Relaxed point defects in InGaAsP (R3m)

Each is one defect in a periodic cell, named by the atoms that it adds and removes. Nearby atoms may have rearranged, and its site needn't be the most stable one. Unless it was free, the lattice is the bulk crystal's, which may come from another functional.

One interstitial P atom (As12Ga12In12P13, charge +3), loosely relaxed in r2SCAN:
49
Lattice="-8.1855 2.3629 -6.687 -2.0464 -8.2703 -6.687 -10.2318 1.1815 6.687" pbc="T T T"
In -10.208 -5.902 -13.295
As -10.235 -5.911 -10.7
Ga -10.348 -3.541 -9.964
P -6.298 -3.634 -7.736
P -14.576 -3.45 -7.655
P -4.019 -7.069 -7.599
P -10.373 -3.504 -7.622
P -8.132 0.045 -7.603
In -8.355 -4.828 -6.855
In -4.276 -4.726 -6.728
In -6.225 -1.336 -6.726
In -10.153 -1.164 -6.683
In -13.989 -0.986 -6.656
In -16.431 -5.191 -6.577
In -12.342 -4.74 -6.641
As -8.243 -4.759 -4.221
As -4.175 -4.728 -4.098
As -14.362 -1.198 -4.104
As -10.249 -1.186 -4.057
As -6.184 -1.249 -4.097
As -12.289 2.352 -4.054
As -16.413 -4.821 -4.005
As -12.326 -4.739 -4.034
As -18.524 -1.171 -4.007
Ga -10.224 -5.9 -3.379
Ga -6.239 -5.892 -3.371
Ga -8.225 -2.457 -3.373
Ga -16.443 -2.402 -3.425
Ga -12.3 -2.358 -3.358
Ga -4.106 -2.369 -3.369
Ga -14.332 1.168 -3.355
Ga -14.332 -5.951 -3.253
Ga -6.192 1.08 -3.277
Ga -10.244 1.173 -3.297
P -10.063 -5.819 -0.975
P -8.229 -2.635 -0.973
P -12.52 -2.29 -1.018
P -3.909 -2.26 -1.023
P -14.376 0.933 -1.016
P -6.168 1.031 -0.934
P -10.237 1.173 -0.942
P -8.247 -4.759 -0.132
In -8.227 -0.061 0.041
In -12.252 0.005 -0.012
In -4.029 0.054 0.006
In -10.684 -3.403 0.105
As -12.292 -0.007 2.591
As -8.221 -0.031 2.649
Ga -10.274 -1.165 3.429

One interstitial P atom (As12Ga12In12P13, charge -1), loosely relaxed in r2SCAN:
49
Lattice="-8.1855 2.3629 -6.687 -2.0464 -8.2703 -6.687 -10.2318 1.1815 6.687" pbc="T T T"
As -10.248 -5.924 -10.711
Ga -10.065 -3.555 -9.976
P -5.978 -3.466 -7.756
P -14.259 -3.497 -7.702
P -4.125 -7.067 -7.637
P -10.165 -3.566 -7.613
P -8.171 -0.026 -7.636
In -8.032 -4.681 -6.913
In -16.379 -4.646 -6.843
In -12.265 -4.697 -6.747
In -10.204 -1.203 -6.742
In -8.323 2.293 -6.63
P -7.223 -4.253 -4.606
As -16.366 -4.638 -4.16
As -14.186 -1.099 -4.158
As -12.416 -4.706 -4.113
As -3.826 -4.695 -4.095
As -18.31 -1.209 -4.129
As -10.165 -1.196 -4.102
As -6.062 -1.068 -4.076
As -12.26 2.413 -4.091
Ga -5.92 -5.831 -3.398
Ga -16.195 -2.277 -3.396
Ga -14.413 -5.876 -3.315
Ga -12.204 -2.355 -3.311
Ga -8.115 -2.356 -3.301
Ga -4.026 -2.317 -3.337
Ga -14.298 1.246 -3.301
Ga -10.232 1.173 -3.271
Ga -6.073 1.257 -3.326
Ga -10.615 -6.076 -3.234
As -8.652 -4.909 -2.89
P -12.206 -2.344 -0.964
P -4.024 -2.336 -0.979
P -14.292 1.227 -0.955
P -6.117 1.21 -0.958
P -8.121 -2.279 -0.924
P -10.224 1.196 -0.924
P -10.413 -5.989 -0.819
In -10.167 -3.57 -0.111
In -6.072 -3.5 -0.101
In -12.266 0.014 -0.05
In -14.249 -3.523 -0.048
In -16.329 0.025 -0.032
In -4.101 0.011 -0.042
In -8.161 0.054 -0.017
As -8.239 -0.065 2.607
As -12.24 0.032 2.587
Ga -10.246 -1.245 3.374

One interstitial P atom (As12Ga12In12P13, charge -3), loosely relaxed in r2SCAN:
49
Lattice="-8.1855 2.3629 -6.687 -2.0464 -8.2703 -6.687 -10.2318 1.1815 6.687" pbc="T T T"
As -10.258 -5.927 -10.683
Ga -9.959 -3.599 -9.876
P -6.125 -3.518 -7.846
P -14.313 -3.499 -7.712
P -8.174 -6.968 -7.55
P -4.146 -7.025 -7.608
P -8.179 -0.047 -7.612
P -10.094 -3.61 -7.524
In -16.393 -4.69 -6.815
In -12.266 -4.694 -6.774
In -6.115 -1.256 -6.652
In -10.236 -1.221 -6.712
In -4.174 -4.634 -6.612
In -8.347 2.291 -6.611
In -8.131 -4.724 -6.331
P -6.314 -3.716 -4.798
As -16.373 -4.574 -4.161
As -18.289 -1.24 -4.163
As -14.129 -1.056 -4.177
As -12.45 -4.72 -4.104
As -10.109 -1.248 -4.07
As -12.267 2.492 -4.073
As -3.719 -4.791 -3.96
As -6.03 -0.898 -3.988
As -8.748 -5.082 -3.763
Ga -6.205 -5.659 -3.426
Ga -8.012 -2.633 -3.441
Ga -4.061 -2.36 -3.371
Ga -16.134 -2.208 -3.429
Ga -14.457 -5.867 -3.3
Ga -12.186 -2.358 -3.308
Ga -10.252 1.16 -3.292
Ga -14.289 1.283 -3.311
Ga -6.052 1.389 -3.227
Ga -10.694 -6.147 -3.148
P -8.152 -2.393 -1.034
P -4.037 -2.335 -0.983
P -14.328 1.191 -0.954
P -12.295 -2.353 -0.948
P -10.23 1.18 -0.933
P -10.416 -6.002 -0.82
In -10.238 -3.566 -0.123
In -6.083 -3.508 -0.11
In -8.156 -0.022 -0.093
In -12.274 0.015 -0.039
In -4.123 0.011 -0.029
As -8.278 -0.127 2.581
As -12.252 0.031 2.598
Ga -10.276 -1.293 3.385

One interstitial P atom (As12Ga12In12P13, charge +2, atomic moments summing to 0.5 μB), relaxed in r2SCAN:
49
Lattice="-8.1855 2.3629 -6.687 -2.0464 -8.2703 -6.687 -10.2318 1.1815 6.687" pbc="T T T"
In -10.218 -5.9 -13.32
As -10.246 -5.916 -10.709
Ga -10.333 -3.548 -9.953
P -6.284 -3.629 -7.73
P -14.506 -3.473 -7.655
P -4.049 -7.069 -7.594
P -10.356 -3.518 -7.609
P -8.143 0.027 -7.592
In -8.331 -4.814 -6.819
In -12.369 -4.729 -6.671
In -4.259 -4.722 -6.725
In -6.215 -1.329 -6.725
In -10.159 -1.177 -6.683
In -14.025 -1.012 -6.677
In -16.444 -5.135 -6.598
As -8.238 -4.759 -4.181
As -12.332 -4.744 -4.052
As -4.165 -4.729 -4.093
As -14.348 -1.195 -4.103
As -10.251 -1.191 -4.057
As -6.178 -1.243 -4.091
As -12.294 2.35 -4.055
As -16.418 -4.819 -4.017
As -18.522 -1.174 -4.012
Ga -10.245 -5.915 -3.372
Ga -16.434 -2.399 -3.433
Ga -8.219 -2.436 -3.35
Ga -6.216 -5.9 -3.348
Ga -12.301 -2.369 -3.342
Ga -4.102 -2.369 -3.346
Ga -6.192 1.095 -3.267
Ga -14.341 1.163 -3.342
Ga -10.251 1.168 -3.283
Ga -14.342 -5.944 -3.249
P -10.123 -5.847 -0.984
P -8.209 -2.562 -0.972
P -12.493 -2.307 -1
P -3.919 -2.267 -0.999
P -14.381 0.963 -1.001
P -6.175 1.053 -0.922
P -10.249 1.166 -0.93
P -8.254 -4.764 -0.288
In -8.23 -0.084 0.015
In -12.267 0.004 -0.015
In -4.05 0.054 0.006
In -10.625 -3.412 0.094
As -12.291 -0.008 2.598
As -8.227 -0.037 2.634
Ga -10.272 -1.176 3.44

One interstitial P atom (As12Ga12In12P13, charge -2, atomic moments summing to 0.6 μB), loosely relaxed in r2SCAN:
49
Lattice="-8.1855 2.3629 -6.687 -2.0464 -8.2703 -6.687 -10.2318 1.1815 6.687" pbc="T T T"
As -10.244 -5.917 -10.714
Ga -9.99 -3.581 -9.923
P -14.32 -3.501 -7.679
P -6.105 -3.523 -7.749
P -4.125 -7.051 -7.625
P -10.126 -3.589 -7.562
P -8.174 -0.041 -7.623
In -16.398 -4.692 -6.802
In -12.27 -4.696 -6.78
In -10.225 -1.211 -6.72
In -6.112 -1.214 -6.657
In -4.112 -4.681 -6.647
In -8.294 2.305 -6.649
In -8.156 -4.722 -6.416
P -6.456 -3.769 -4.666
As -12.453 -4.706 -4.124
As -16.368 -4.574 -4.149
As -18.283 -1.244 -4.149
As -10.127 -1.229 -4.078
As -14.15 -1.073 -4.149
As -12.266 2.472 -4.078
As -3.784 -4.775 -3.995
As -6.042 -0.92 -4
As -8.713 -5.042 -3.758
Ga -6.193 -5.732 -3.36
Ga -8.065 -2.541 -3.366
Ga -16.144 -2.226 -3.364
Ga -14.448 -5.873 -3.308
Ga -12.186 -2.355 -3.306
Ga -4.05 -2.343 -3.342
Ga -10.237 1.177 -3.299
Ga -14.283 1.27 -3.306
Ga -10.705 -6.162 -3.24
Ga -6.05 1.385 -3.246
P -12.268 -2.355 -0.951
P -8.15 -2.386 -0.995
P -4.04 -2.335 -0.967
P -14.317 1.197 -0.952
P -10.374 -5.983 -0.9
P -10.225 1.186 -0.94
P -6.123 1.281 -0.882
In -10.225 -3.577 -0.111
In -6.082 -3.509 -0.088
In -8.159 -0.011 -0.095
In -12.267 0.012 -0.044
In -4.11 0.016 -0.034
As -8.264 -0.143 2.565
As -12.247 0.024 2.596
Ga -10.268 -1.293 3.381

One interstitial As atom (As13Ga12In12P12, charge +1), loosely relaxed in r2SCAN:
49
Lattice="-8.1855 2.3629 -6.687 -2.0464 -8.2703 -6.687 -10.2318 1.1815 6.687" pbc="T T T"
As -10.249 -5.977 -10.801
Ga -10.175 -3.681 -9.932
P -4.07 -7.101 -7.574
P -10.212 -3.588 -7.572
P -14.308 -3.514 -7.59
P -6.087 -3.53 -7.55
P -8.186 -0.069 -7.604
In -12.299 -4.74 -6.764
In -8.151 -4.717 -6.682
In -14.272 -1.173 -6.658
In -10.232 -1.217 -6.685
In -16.289 -4.743 -6.522
As -12.55 -4.681 -4.131
As -3.887 -4.71 -4.056
As -7.723 -4.412 -4.088
As -10.224 -1.211 -4.052
As -12.276 2.419 -4.053
As -18.406 -1.364 -4.047
As -14.278 -1.133 -4.019
As -6.065 -1.087 -4.035
As -16.409 -4.695 -3.931
Ga -10.962 -6.383 -3.722
Ga -5.859 -5.85 -3.259
Ga -10.263 1.161 -3.315
Ga -14.449 -5.961 -3.219
Ga -4.081 -2.358 -3.246
Ga -16.28 -2.322 -3.21
Ga -12.242 -2.348 -3.228
Ga -8.103 -2.168 -3.222
Ga -6.166 1.23 -3.202
Ga -14.341 1.284 -3.226
As -8.829 -6.15 -2.849
P -10.24 1.171 -0.952
P -10.087 -5.867 -0.852
P -12.246 -2.369 -0.892
P -8.132 -2.376 -0.906
P -4.061 -2.361 -0.896
P -14.32 1.223 -0.872
P -6.147 1.183 -0.84
In -8.219 -0.029 -0.072
In -14.282 -3.559 0.003
In -10.193 -3.493 0.013
In -16.346 0.01 0.016
In -12.282 0 -0.02
In -4.078 -0.009 0.004
As -8.42 -0.43 2.523
As -12.302 -0.025 2.63
Ga -10.426 -1.442 3.441
In -10.196 1.136 6.578

One interstitial As atom (As13Ga12In12P12, charge +3), relaxed in r2SCAN:
49
Lattice="-8.1855 2.3629 -6.687 -2.0464 -8.2703 -6.687 -10.2318 1.1815 6.687" pbc="T T T"
As -10.204 -5.891 -10.703
Ga -10.204 -3.526 -9.963
P -4.067 -7.127 -7.618
P -10.23 -3.604 -7.623
P -6.158 -3.557 -7.62
P -14.29 -3.544 -7.606
P -8.202 0.044 -7.618
In -12.285 -4.755 -6.718
In -16.332 -4.695 -6.697
In -8.184 -4.726 -6.681
In -4.112 -4.661 -6.662
In -6.092 -1.233 -6.662
In -20.293 -4.625 -6.589
In -10.241 -1.361 -6.575
In -14.422 -1.238 -6.634
As -4.103 -4.795 -4.058
As -16.385 -4.695 -4.076
As -12.233 -4.717 -4.097
As -8.182 -4.724 -4.061
As -18.398 -1.21 -4.076
As -6.206 -1.155 -4.058
As -14.309 -1.174 -4.031
As -10.237 -1.181 -3.995
As -12.282 2.359 -3.996
Ga -14.305 -5.798 -3.384
Ga -4.202 -2.426 -3.397
Ga -10.214 -5.898 -3.288
Ga -6.167 -5.907 -3.261
Ga -16.347 -2.35 -3.279
Ga -12.284 -2.385 -3.283
Ga -8.2 -2.388 -3.26
Ga -14.346 1.185 -3.284
Ga -10.209 1.196 -3.296
Ga -6.109 1.197 -3.276
As -2.078 -1.203 -1.635
P -10.238 1.176 -0.951
P -10.159 -5.866 -0.945
P -12.265 -2.447 -0.929
P -4.088 -2.364 -0.94
P -8.167 -2.334 -0.919
P -14.391 1.233 -0.931
P -6.19 1.212 -0.937
In -12.327 -0.029 -0.27
In -10.184 -3.529 -0.01
In -8.212 0.008 -0.032
In -4.253 0.076 0.11
As -12.281 -0.002 2.498
As -8.154 0.034 2.589
Ga -10.124 -1.221 3.301

One interstitial As atom (As13Ga12In12P12, charge -1), loosely relaxed in r2SCAN:
49
Lattice="-8.1855 2.3629 -6.687 -2.0464 -8.2703 -6.687 -10.2318 1.1815 6.687" pbc="T T T"
As -10.198 -5.805 -10.767
Ga -10.072 -3.4 -9.995
P -4.084 -7.061 -7.749
P -10.26 -3.461 -7.664
P -14.428 -3.485 -7.587
P -6.165 -3.505 -7.625
P -8.17 0.06 -7.646
In -12.325 -4.663 -6.832
In -10.232 -1.101 -6.778
In -16.448 -4.704 -6.702
In -8.231 -4.673 -6.74
As -4.513 -5.992 -4.41
As -3.123 -3.933 -4.383
As -12.277 -4.602 -4.181
As -16.399 -4.719 -4.079
As -8.345 -4.643 -4.097
As -14.279 -1.208 -4.096
As -6.14 -1.152 -4.062
As -18.205 -1.133 -4.091
As -10.16 -1.048 -4.138
As -12.449 2.257 -4.012
Ga -14.261 -5.782 -3.387
Ga -12.147 -2.255 -3.363
Ga -10.335 -5.842 -3.311
Ga -16.271 -2.376 -3.298
Ga -8.186 -2.289 -3.296
Ga -14.433 1.094 -3.267
Ga -6.157 1.221 -3.294
Ga -10.246 1.317 -3.314
Ga -6.502 -5.958 -3.215
Ga -4.032 -2.096 -3.186
P -10.27 -5.851 -0.956
P -12.267 -2.341 -1.038
P -10.246 1.225 -0.96
P -8.208 -2.293 -0.946
P -4.116 -2.242 -0.867
P -14.354 1.195 -0.915
P -6.139 1.233 -0.93
In -14.374 -3.541 -0.114
In -12.288 -0.01 -0.064
In -12.311 -7.025 -0.043
In -10.246 -3.49 -0.035
In -6.173 -3.474 -0.043
In -16.392 0.026 -0.012
In -8.192 0.069 -0.039
In -4.073 0.137 0.054
As -8.188 0.063 2.598
As -12.182 0.175 2.571
Ga -10.2 -1.108 3.367

One interstitial As atom (As13Ga12In12P12, charge -3), loosely relaxed in r2SCAN:
49
Lattice="-8.1855 2.3629 -6.687 -2.0464 -8.2703 -6.687 -10.2318 1.1815 6.687" pbc="T T T"
As -10.26 -5.926 -10.684
Ga -9.954 -3.6 -9.883
P -6.121 -3.525 -7.863
P -14.318 -3.507 -7.693
P -4.141 -7.04 -7.619
P -8.179 -0.053 -7.622
P -8.18 -6.97 -7.543
P -10.111 -3.61 -7.531
In -16.402 -4.7 -6.809
In -12.271 -4.7 -6.767
In -6.113 -1.253 -6.656
In -10.233 -1.222 -6.72
In -4.151 -4.65 -6.648
In -8.349 2.277 -6.61
In -8.187 -4.745 -6.317
As -6.31 -3.671 -4.805
As -16.367 -4.566 -4.163
As -18.282 -1.25 -4.165
As -14.116 -1.053 -4.189
As -12.444 -4.726 -4.102
As -10.12 -1.235 -4.075
As -12.262 2.481 -4.075
As -3.707 -4.792 -3.97
As -6.022 -0.845 -3.977
As -8.752 -5.076 -3.73
Ga -6.199 -5.698 -3.396
Ga -8.056 -2.585 -3.4
Ga -4.056 -2.342 -3.377
Ga -16.113 -2.203 -3.439
Ga -14.456 -5.871 -3.31
Ga -12.183 -2.362 -3.315
Ga -10.249 1.165 -3.286
Ga -14.285 1.278 -3.315
Ga -6.045 1.428 -3.214
Ga -10.694 -6.162 -3.144
P -12.283 -2.354 -0.959
P -8.16 -2.391 -1.009
P -4.033 -2.332 -0.989
P -14.325 1.188 -0.959
P -10.234 1.177 -0.931
P -10.423 -6.015 -0.816
In -10.241 -3.581 -0.119
In -6.076 -3.505 -0.121
In -8.161 -0.019 -0.086
In -12.276 0.009 -0.042
In -4.123 0.014 -0.033
As -8.276 -0.133 2.582
As -12.242 0.03 2.589
Ga -10.275 -1.305 3.374

One interstitial As atom (As13Ga12In12P12, charge +2, atomic moments summing to 0.5 μB), loosely relaxed in r2SCAN:
49
Lattice="-8.1855 2.3629 -6.687 -2.0464 -8.2703 -6.687 -10.2318 1.1815 6.687" pbc="T T T"
As -10.194 -5.885 -10.736
Ga -10.191 -3.527 -9.955
P -4.095 -7.104 -7.608
P -14.302 -3.56 -7.6
P -10.217 -3.582 -7.612
P -6.131 -3.541 -7.591
P -8.204 0.008 -7.61
In -20.382 -4.678 -6.653
In -16.355 -4.711 -6.698
In -12.268 -4.724 -6.701
In -8.166 -4.716 -6.688
In -14.469 -1.266 -6.618
In -10.221 -1.316 -6.585
As -4.089 -4.798 -4.068
As -16.376 -4.694 -4.073
As -12.225 -4.706 -4.08
As -8.17 -4.717 -4.058
As -18.39 -1.201 -4.074
As -6.201 -1.144 -4.072
As -14.309 -1.175 -4.017
As -10.23 -1.172 -3.992
As -12.269 2.36 -3.991
Ga -4.252 -2.454 -3.395
Ga -10.199 -5.889 -3.271
Ga -6.152 -5.904 -3.258
Ga -14.299 -5.802 -3.349
Ga -12.268 -2.373 -3.27
Ga -8.189 -2.376 -3.259
Ga -14.327 1.192 -3.269
Ga -10.182 1.21 -3.283
Ga -6.105 1.205 -3.269
Ga -16.354 -2.354 -3.248
As -2.271 -1.303 -1.812
P -10.194 -5.889 -0.926
P -12.263 -2.414 -0.922
P -4.143 -2.396 -0.879
P -8.185 -2.337 -0.913
P -14.359 1.215 -0.921
P -10.185 1.206 -0.932
P -6.162 1.211 -0.926
In -12.276 -0.003 -0.32
In -14.325 -3.521 -0.004
In -10.206 -3.543 -0.012
In -16.355 -0.011 -0.009
In -8.177 0.008 -0.013
In -4.204 0.072 0.103
As -12.248 0.017 2.44
As -8.139 0.035 2.608
Ga -10.127 -1.211 3.338

One interstitial As atom (As13Ga12In12P12, charge -2, atomic moments summing to 0.6 μB), loosely relaxed in r2SCAN:
49
Lattice="-8.1855 2.3629 -6.687 -2.0464 -8.2703 -6.687 -10.2318 1.1815 6.687" pbc="T T T"
As -10.244 -5.917 -10.713
Ga -9.976 -3.585 -9.921
P -6.109 -3.527 -7.772
P -14.322 -3.51 -7.663
P -4.126 -7.057 -7.628
P -10.14 -3.589 -7.562
P -8.176 -0.044 -7.628
In -16.407 -4.701 -6.799
In -12.274 -4.701 -6.772
In -4.111 -4.685 -6.664
In -10.224 -1.211 -6.724
In -6.113 -1.216 -6.665
In -8.298 2.299 -6.647
In -8.203 -4.746 -6.41
As -6.44 -3.73 -4.692
As -16.362 -4.565 -4.153
As -18.278 -1.25 -4.152
As -14.14 -1.067 -4.162
As -12.45 -4.708 -4.119
As -10.141 -1.218 -4.081
As -12.259 2.459 -4.08
As -3.764 -4.781 -3.997
As -6.033 -0.885 -3.997
As -8.71 -5.042 -3.72
Ga -16.127 -2.216 -3.379
Ga -14.448 -5.873 -3.311
Ga -6.175 -5.77 -3.338
Ga -8.105 -2.501 -3.337
Ga -12.19 -2.356 -3.308
Ga -4.039 -2.33 -3.346
Ga -10.232 1.178 -3.292
Ga -14.279 1.268 -3.309
Ga -10.705 -6.169 -3.239
Ga -6.042 1.409 -3.244
P -12.268 -2.355 -0.955
P -8.158 -2.384 -0.975
P -4.037 -2.334 -0.973
P -14.315 1.193 -0.956
P -10.38 -5.99 -0.898
P -10.226 1.184 -0.937
P -6.128 1.274 -0.883
In -10.233 -3.586 -0.109
In -6.078 -3.509 -0.1
In -8.162 -0.011 -0.087
In -12.268 0.009 -0.046
In -4.11 0.017 -0.036
As -8.262 -0.146 2.568
As -12.236 0.027 2.59
Ga -10.267 -1.301 3.376

One interstitial Ga atom (As12Ga13In12P12, charge +3), relaxed in r2SCAN:
49
Lattice="-8.1855 2.3629 -6.687 -2.0464 -8.2703 -6.687 -10.2318 1.1815 6.687" pbc="T T T"
As -10.239 -5.911 -10.709
Ga -10.214 -3.543 -9.967
P -4.094 -7.144 -7.628
P -10.23 -3.605 -7.626
P -6.155 -3.554 -7.633
P -14.283 -3.524 -7.612
P -8.232 0.023 -7.628
In -16.329 -4.688 -6.709
In -12.286 -4.748 -6.711
In -8.185 -4.725 -6.683
In -20.314 -4.64 -6.606
In -10.241 -1.353 -6.593
In -14.383 -1.217 -6.642
As -4.095 -4.782 -4.066
As -16.4 -4.698 -4.083
As -12.247 -4.721 -4.087
As -8.188 -4.726 -4.064
As -18.41 -1.22 -4.084
As -6.192 -1.153 -4.065
As -14.304 -1.172 -4.038
As -10.237 -1.188 -4.003
As -12.286 2.363 -4.004
Ga -14.326 -5.798 -3.37
Ga -4.187 -2.415 -3.378
Ga -10.223 -5.904 -3.292
Ga -6.16 -5.895 -3.271
Ga -12.28 -2.381 -3.279
Ga -8.188 -2.387 -3.269
Ga -16.349 -2.348 -3.299
Ga -14.337 1.186 -3.279
Ga -10.236 1.179 -3.281
Ga -6.129 1.199 -3.28
Ga -2.052 -1.189 -1.623
P -4.045 -2.337 -0.955
P -10.169 -5.875 -0.949
P -12.262 -2.427 -0.921
P -8.145 -2.338 -0.924
P -14.367 1.224 -0.92
P -10.24 1.175 -0.926
P -6.189 1.214 -0.939
In -12.313 -0.025 -0.223
In -14.34 -3.478 0.015
In -10.175 -3.532 -0.023
In -16.319 -0.047 0.016
In -8.206 0.004 -0.024
In -4.245 0.076 0.092
As -12.283 -0.001 2.572
As -8.162 0.022 2.601
Ga -10.135 -1.237 3.317

One interstitial In atom (As12Ga12In13P12, charge +3), loosely relaxed in r2SCAN:
49
Lattice="-8.1855 2.3629 -6.687 -2.0464 -8.2703 -6.687 -10.2318 1.1815 6.687" pbc="T T T"
As -10.236 -5.909 -10.714
Ga -10.211 -3.544 -9.967
P -4.1 -7.033 -7.604
P -10.226 -3.609 -7.629
P -6.16 -3.559 -7.622
P -14.297 -3.539 -7.611
P -8.136 -0.035 -7.603
In -16.34 -4.704 -6.715
In -12.286 -4.739 -6.719
In -8.188 -4.73 -6.677
In -20.297 -4.628 -6.606
In -10.23 -1.371 -6.579
In -14.435 -1.249 -6.622
As -16.408 -4.692 -4.091
As -12.244 -4.719 -4.099
As -8.188 -4.727 -4.064
As -18.409 -1.229 -4.09
As -4.098 -4.78 -4.049
As -14.314 -1.178 -4.029
As -10.237 -1.19 -3.997
As -6.193 -1.157 -4.05
As -12.288 2.363 -3.999
Ga -14.33 -5.774 -3.383
Ga -10.223 -5.903 -3.299
Ga -6.165 -5.899 -3.267
Ga -16.352 -2.35 -3.287
Ga -12.283 -2.387 -3.286
Ga -8.193 -2.39 -3.265
Ga -4.208 -2.426 -3.349
Ga -14.345 1.186 -3.288
Ga -10.23 1.183 -3.292
Ga -6.129 1.201 -3.282
In -2.04 -1.181 -1.622
P -10.164 -5.869 -0.959
P -12.262 -2.412 -0.932
P -4.127 -2.387 -0.898
P -8.164 -2.344 -0.922
P -14.356 1.217 -0.933
P -10.214 1.191 -0.943
P -6.192 1.216 -0.943
In -12.284 -0.006 -0.278
In -10.194 -3.53 -0.027
In -14.334 -3.422 0.044
In -16.267 -0.073 0.043
In -8.201 -0.002 -0.032
In -4.257 0.089 0.106
As -12.292 -0.004 2.481
As -8.159 0.025 2.588
Ga -10.117 -1.251 3.306

One interstitial In atom (As12Ga12In13P12, charge +1), relaxed in r2SCAN:
49
Lattice="-8.1855 2.3629 -6.687 -2.0464 -8.2703 -6.687 -10.2318 1.1815 6.687" pbc="T T T"
As -10.268 -5.928 -10.723
Ga -10.093 -3.587 -9.922
P -6.136 -3.545 -7.735
P -4.094 -7.124 -7.633
P -14.331 -3.537 -7.593
P -10.257 -3.536 -7.583
P -8.214 0.015 -7.632
In -8.275 -4.78 -6.736
In -16.39 -4.725 -6.728
In -12.301 -4.739 -6.703
In -10.22 -1.179 -6.702
In -8.217 2.344 -6.655
In -6.18 -3.572 -4.984
As -16.349 -4.695 -4.096
As -12.34 -4.722 -4.069
As -18.376 -1.178 -4.095
As -10.245 -1.162 -4.075
As -14.258 -1.145 -4.132
As -12.27 2.342 -4.075
As -8.395 -4.843 -3.981
As -3.924 -4.788 -4.041
As -6.108 -1.008 -4.044
Ga -16.284 -2.316 -3.413
Ga -14.347 -5.897 -3.294
Ga -12.266 -2.362 -3.312
Ga -14.321 1.191 -3.311
Ga -10.423 -6.011 -3.195
Ga -6.134 -5.979 -3.238
Ga -8.243 -2.319 -3.237
Ga -3.99 -2.305 -3.248
Ga -10.241 1.178 -3.236
Ga -6.109 1.321 -3.236
P -12.242 -2.342 -0.964
P -14.289 1.2 -0.963
P -10.285 -5.938 -0.863
P -8.182 -2.373 -0.905
P -4.059 -2.345 -0.919
P -10.235 1.176 -0.9
P -6.142 1.152 -0.898
In -14.238 -3.588 -0.127
In -6.11 -3.527 -0.063
In -16.364 0.092 -0.128
In -10.239 -3.562 -0.04
In -12.283 -0.004 -0.029
In -8.205 -0.014 -0.013
In -4.085 0.006 -0.015
As -12.237 0.022 2.597
As -8.213 -0.049 2.621
Ga -10.231 -1.205 3.394

One interstitial In atom (As12Ga12In13P12, charge +2, atomic moments summing to 0.6 μB), relaxed in r2SCAN:
49
Lattice="-8.1855 2.3629 -6.687 -2.0464 -8.2703 -6.687 -10.2318 1.1815 6.687" pbc="T T T"
As -10.265 -5.928 -10.757
Ga -10.087 -3.608 -9.932
P -6.143 -3.548 -7.659
P -4.091 -7.133 -7.635
P -14.328 -3.536 -7.579
P -10.273 -3.525 -7.603
P -8.222 0.021 -7.635
In -8.303 -4.796 -6.774
In -16.382 -4.719 -6.723
In -12.3 -4.744 -6.71
In -10.222 -1.175 -6.703
In -6.155 -3.557 -4.985
As -16.35 -4.701 -4.087
As -12.321 -4.716 -4.079
As -18.386 -1.175 -4.086
As -14.284 -1.158 -4.093
As -10.26 -1.162 -4.079
As -12.277 2.327 -4.08
As -8.315 -4.799 -4.012
As -3.972 -4.784 -4.046
As -6.129 -1.049 -4.048
Ga -16.316 -2.33 -3.382
Ga -14.332 -5.903 -3.294
Ga -12.273 -2.364 -3.296
Ga -14.325 1.187 -3.294
Ga -10.408 -6.007 -3.226
Ga -6.127 -6.014 -3.214
Ga -8.27 -2.299 -3.212
Ga -3.987 -2.301 -3.224
Ga -10.243 1.176 -3.247
Ga -6.121 1.339 -3.246
P -12.234 -2.339 -0.95
P -10.254 -5.922 -0.899
P -8.18 -2.372 -0.89
P -4.074 -2.354 -0.9
P -6.142 1.132 -0.917
P -14.281 1.206 -0.949
P -10.233 1.179 -0.911
In -14.213 -3.606 -0.138
In -16.368 0.125 -0.137
In -10.232 -3.561 -0.035
In -6.121 -3.534 -0.034
In -12.276 0 -0.03
In -8.212 -0.011 -0.022
In -4.082 0.002 -0.017
In -0.006 -0.005 -0.009
As -12.242 0.021 2.592
As -8.199 -0.04 2.609
Ga -10.231 -1.189 3.394

P in place of one In atom (As12Ga12In11P13, charge +2), loosely relaxed in r2SCAN:
48
Lattice="-8.1855 2.3629 -6.687 -2.0464 -8.2703 -6.687 -10.2318 1.1815 6.687" pbc="T T T"
As -10.209 -5.894 -10.963
Ga -10.239 -3.471 -10.025
P -10.225 -3.519 -7.657
P -14.399 -3.558 -7.593
P -6.173 -3.565 -7.571
P -3.854 -7.209 -7.52
P -8.17 0.266 -7.521
In -8.24 -4.758 -6.68
In -12.295 -4.699 -6.747
In -10.246 -1.138 -6.719
In -16.397 -4.792 -6.63
As -12.267 -4.713 -4.092
As -4.139 -4.726 -4.059
As -14.333 -1.185 -4.061
As -10.237 -1.209 -4.093
As -6.163 -1.222 -4.059
As -12.306 2.373 -4.093
As -8.237 -4.757 -4.021
As -16.314 -4.736 -3.99
As -18.398 -1.126 -3.993
Ga -10.269 1.161 -3.383
Ga -14.224 -5.953 -3.284
Ga -10.293 -5.942 -3.257
Ga -6.178 -5.918 -3.26
Ga -12.288 -2.359 -3.287
Ga -8.214 -2.392 -3.262
Ga -4.096 -2.365 -3.297
Ga -6.079 1.138 -3.337
Ga -14.327 1.173 -3.287
Ga -16.361 -2.357 -3.242
P -10.159 1.221 -1.012
P -6.112 1.174 -0.969
P -8.234 -2.421 -0.909
P -4.111 -2.374 -0.947
P -12.281 -2.347 -0.931
P -14.312 1.17 -0.93
P -10.441 -6.03 -0.792
In -12.212 0.036 -0.081
In -8.168 -0.03 -0.06
P -12.265 -7.082 -0.042
In -6.161 -3.557 -0.014
In -14.301 -3.522 0.008
In -16.341 0.009 0.008
In -4.06 -0.036 -0.032
In -10.301 -3.536 0.054
As -12.286 -0.003 2.581
As -8.169 0.005 2.595
Ga -10.221 -1.07 3.401
